Relaxed structures: P-62m Pt2Ge(10-10) on Fm-3m BaO(100)

5 cells of Pt2Ge(10-10) on 8 of BaO(100), with [1-213] along [011]; the film is strained by +4.0% and −1.7% in the plane and −2.0% along its normal. The learned potential PET-MAD placed the film on the substrate, for up to three pairs of terminations. DFT then relaxed up to 6 Å on each side of the interface, with the rest of the substrate held and the rest of the film rigid, and the same atoms of each slab alone.

The interface (56 Ba, 30 Ge, 56 O and 60 Pt atoms), relaxed in r2SCAN+rVV10:
202
Lattice="7.8013 0 0 0 15.6027 0 0 0 43.2" pbc="T T F"
Ba -0.001 -0.001 7.058
Ba 3.9 -0.001 7.058
Ba -0.001 3.9 7.058
Ba 3.9 3.9 7.058
Ba -0.001 7.8 7.058
Ba 3.9 7.8 7.058
Ba -0.001 11.701 7.058
Ba 3.9 11.701 7.058
O 1.946 1.942 7.197
O 5.846 1.942 7.197
O 1.946 5.843 7.197
O 5.846 5.843 7.197
O 1.946 9.743 7.197
O 5.846 9.743 7.197
O 1.946 13.644 7.197
O 5.846 13.644 7.197
O 3.893 0.004 9.73
O 7.794 0.004 9.73
O 3.893 3.905 9.73
O 7.794 3.905 9.73
O 3.893 7.806 9.73
O 7.794 7.806 9.73
O 3.893 11.706 9.73
O 7.794 11.706 9.73
Ba 1.953 1.954 9.788
Ba 5.854 1.954 9.788
Ba 1.953 5.855 9.788
Ba 5.854 5.855 9.788
Ba 1.953 9.755 9.788
Ba 5.854 9.755 9.788
Ba 1.953 13.656 9.788
Ba 5.854 13.656 9.788
Ba 0 0 12.568
Ba 3.901 0 12.568
O 1.95 1.95 12.568
O 5.851 1.95 12.568
Ba 0 3.901 12.568
Ba 3.901 3.901 12.568
O 1.95 5.851 12.568
O 5.851 5.851 12.568
Ba 0 7.801 12.568
Ba 3.901 7.801 12.568
O 1.95 9.752 12.568
O 5.851 9.752 12.568
Ba 0 11.702 12.568
Ba 3.901 11.702 12.568
O 1.95 13.652 12.568
O 5.851 13.652 12.568
O 0 0 15.327
O 3.901 0 15.327
Ba 1.95 1.95 15.327
Ba 5.851 1.95 15.327
O 0 3.901 15.327
O 3.901 3.901 15.327
Ba 1.95 5.851 15.327
Ba 5.851 5.851 15.327
O 0 7.801 15.327
O 3.901 7.801 15.327
Ba 1.95 9.752 15.327
Ba 5.851 9.752 15.327
O 0 11.702 15.327
O 3.901 11.702 15.327
Ba 1.95 13.652 15.327
Ba 5.851 13.652 15.327
Ba 0 0 18.085
Ba 3.901 0 18.085
O 1.95 1.95 18.085
O 5.851 1.95 18.085
Ba 0 3.901 18.085
Ba 3.901 3.901 18.085
O 1.95 5.851 18.085
O 5.851 5.851 18.085
Ba 0 7.801 18.085
Ba 3.901 7.801 18.085
O 1.95 9.752 18.085
O 5.851 9.752 18.085
Ba 0 11.702 18.085
Ba 3.901 11.702 18.085
O 1.95 13.652 18.085
O 5.851 13.652 18.085
O 0.041 0.022 20.839
O 3.871 0.019 20.837
Ba 5.845 1.906 20.78
Ba 5.846 5.86 20.775
Ba 5.88 13.65 20.802
Ba 1.952 13.658 20.81
Ba 1.962 1.959 20.884
O 0.044 3.933 20.869
O 3.864 3.94 20.873
Ba 1.95 5.837 20.877
O 0.059 7.82 20.942
O 3.843 7.82 20.941
Ba 1.944 9.775 20.947
Ba 5.87 9.761 20.916
O 3.948 11.633 20.893
O 7.771 11.632 20.892
O 5.864 1.904 23.293
O 5.852 5.937 23.263
O 1.98 13.629 23.319
O 5.865 13.732 23.325
O 2.005 2.115 23.592
Ba 7.615 3.847 23.597
Ba 4.108 3.864 23.647
Ba 3.963 11.874 23.596
Ba 3.938 15.576 23.637
Ba 7.774 15.551 23.601
Ba 3.968 7.746 23.681
Ba 7.7 7.734 23.7
O 5.851 9.709 23.756
O 1.946 9.801 23.783
Ba 0.055 11.845 23.796
O 1.915 5.75 23.88
Pt 1.989 2.129 25.659
Ge 1.89 5.417 25.698
Pt 5.809 9.636 25.913
Pt 2.14 9.972 25.879
Pt 5.831 4.016 26.63
Pt 3.95 6.069 26.736
Pt 6.323 12.294 26.661
Ge 5.846 14.702 26.655
Ge 7.631 2.399 26.834
Pt 7.7 6.083 26.805
Pt 0.339 15.597 26.802
Ge 0.168 8.582 26.857
Ge 3.908 11.594 26.858
Pt 3.652 0.101 26.953
Ge 3.743 8.485 27
Pt 1.623 12.728 27.009
Ge 3.979 2.52 27.16
Pt 5.826 7.801 28.061
Pt 5.912 1.128 28.43
Pt 1.8 1.795 28.36
Ge 0.167 11.417 28.429
Pt 1.943 7.151 28.464
Pt 4.282 13.444 28.549
Ge 1.993 14.693 28.509
Pt 2.938 4.353 28.62
Pt 2.661 10.156 28.625
Pt 5.46 10.538 28.627
Ge 5.416 5.33 28.674
Pt 7.203 13.91 28.711
Pt 7.752 3.951 28.862
Pt 0.174 9.137 29.271
Pt 3.685 0.278 30.041
Pt 5.227 3.252 30.087
Pt 7.037 6.448 30.118
Pt 2.036 12.592 30.073
Ge 7.487 1.971 30.296
Ge 1.431 5.326 30.335
Ge 2.619 8.449 30.446
Ge 4.295 11.601 30.428
Ge 5.814 14.753 30.429
Pt 4.049 5.982 30.666
Pt 7.187 11.957 30.736
Pt 0.921 15.264 30.665
Pt 2.513 2.729 30.831
Pt 5.707 8.885 30.818
Pt 5.653 1.147 31.966
Pt 7.213 4.268 31.966
Pt 0.972 7.388 31.966
Pt 2.533 10.509 31.966
Pt 4.093 13.63 31.966
Ge 2.693 0.687 32.233
Ge 4.253 3.807 32.233
Ge 5.813 6.928 32.233
Ge 7.373 10.048 32.233
Ge 1.132 13.169 32.233
Pt 0.571 1.737 32.622
Pt 2.131 4.858 32.622
Pt 3.691 7.978 32.622
Pt 5.251 11.099 32.622
Pt 6.812 14.22 32.622
Pt 5.615 3.113 34.012
Pt 7.175 6.234 34.012
Pt 0.934 9.354 34.012
Pt 2.494 12.475 34.012
Pt 4.055 15.595 34.012
Ge 6.649 0.649 34.245
Ge 0.408 3.769 34.245
Ge 1.968 6.89 34.245
Ge 3.529 10.01 34.245
Ge 5.089 13.131 34.245
Pt 2.751 2.598 34.486
Pt 4.311 5.718 34.486
Pt 5.871 8.839 34.486
Pt 7.431 11.959 34.486
Pt 1.19 15.08 34.486
Pt 0.281 1.882 35.81
Pt 1.842 5.002 35.81
Pt 3.402 8.123 35.81
Pt 4.962 11.243 35.81
Pt 6.522 14.364 35.81
Ge 2.685 0.68 36.145
Ge 4.246 3.8 36.145
Ge 5.806 6.921 36.145
Ge 7.366 10.041 36.145
Ge 1.125 13.162 36.145
Pt 5.161 1.391 36.154
Pt 6.721 4.511 36.154
Pt 0.48 7.632 36.154
Pt 2.04 10.752 36.154
Pt 3.6 13.873 36.154

The strained slab of P-62m Pt2Ge(10-10) alone (30 Ge and 60 Pt atoms), relaxed in r2SCAN+rVV10:
90
Lattice="7.8013 0 0 0 15.6027 0 0 0 24" pbc="T T F"
Pt 5.995 10.084 6.93
Pt 7.329 12.542 7.232
Pt 2.231 2.629 7.289
Ge 1.654 4.992 7.346
Ge 3.638 9.117 7.343
Pt 1.206 10.212 7.288
Ge 7.691 2.035 7.408
Ge 4.684 12.099 7.41
Ge 6.067 14.694 7.397
Pt 0.77 15.21 7.365
Ge 7.672 8.27 7.481
Pt 2.317 12.715 7.712
Pt 3.397 6.696 7.768
Pt 3.703 15.554 7.752
Pt 7.422 5.993 8.136
Pt 5.942 3.581 8.313
Pt 5.608 8.209 8.894
Ge 3.942 2.081 8.997
Pt 6.151 0.943 9.192
Ge 5.153 5.77 9.197
Ge 0.444 11.433 9.329
Pt 3.071 4.386 9.365
Ge 2.068 14.608 9.393
Pt 1.23 1.413 9.532
Pt 1.516 7.531 9.51
Pt 2.942 10.282 9.45
Pt 5.718 10.931 9.518
Pt 4.466 13.493 9.523
Pt 7.274 13.977 9.61
Pt 0.286 4.058 9.998
Pt 3.707 0.346 10.89
Pt 2.054 12.634 10.918
Pt 5.271 3.238 11.019
Pt 6.896 6.484 10.959
Pt 0.43 9.53 10.953
Ge 1.606 5.665 11.195
Ge 2.943 8.604 11.233
Ge 7.439 2.044 11.282
Ge 4.31 11.633 11.314
Ge 5.825 14.748 11.334
Pt 4.133 5.877 11.529
Pt 5.544 8.921 11.543
Pt 2.453 2.786 11.656
Pt 7.18 12.093 11.695
Pt 0.965 15.219 11.676
Pt 5.641 1.175 12.855
Pt 7.201 4.295 12.855
Pt 0.96 7.416 12.855
Pt 2.52 10.536 12.855
Pt 4.08 13.657 12.855
Ge 2.68 0.714 13.122
Ge 4.24 3.835 13.122
Ge 5.801 6.955 13.122
Ge 7.361 10.076 13.122
Ge 1.12 13.196 13.122
Pt 0.558 1.765 13.511
Pt 2.118 4.885 13.511
Pt 3.679 8.006 13.511
Pt 5.239 11.126 13.511
Pt 6.799 14.247 13.511
Pt 4.042 0.02 14.901
Pt 5.602 3.141 14.901
Pt 7.163 6.261 14.901
Pt 0.922 9.382 14.901
Pt 2.482 12.502 14.901
Ge 6.637 0.676 15.134
Ge 0.396 3.797 15.134
Ge 1.956 6.917 15.134
Ge 3.516 10.038 15.134
Ge 5.076 13.158 15.134
Pt 2.738 2.625 15.375
Pt 4.298 5.745 15.375
Pt 5.859 8.866 15.375
Pt 7.419 11.986 15.375
Pt 1.178 15.107 15.375
Pt 0.269 1.909 16.699
Pt 1.829 5.029 16.699
Pt 3.389 8.15 16.699
Pt 4.95 11.271 16.699
Pt 6.51 14.391 16.699
Ge 2.673 0.707 17.034
Pt 5.148 1.418 17.043
Ge 4.233 3.828 17.034
Pt 6.708 4.538 17.043
Ge 5.793 6.948 17.034
Pt 0.467 7.659 17.043
Ge 7.354 10.069 17.034
Pt 2.028 10.78 17.043
Ge 1.113 13.189 17.034
Pt 3.588 13.9 17.043
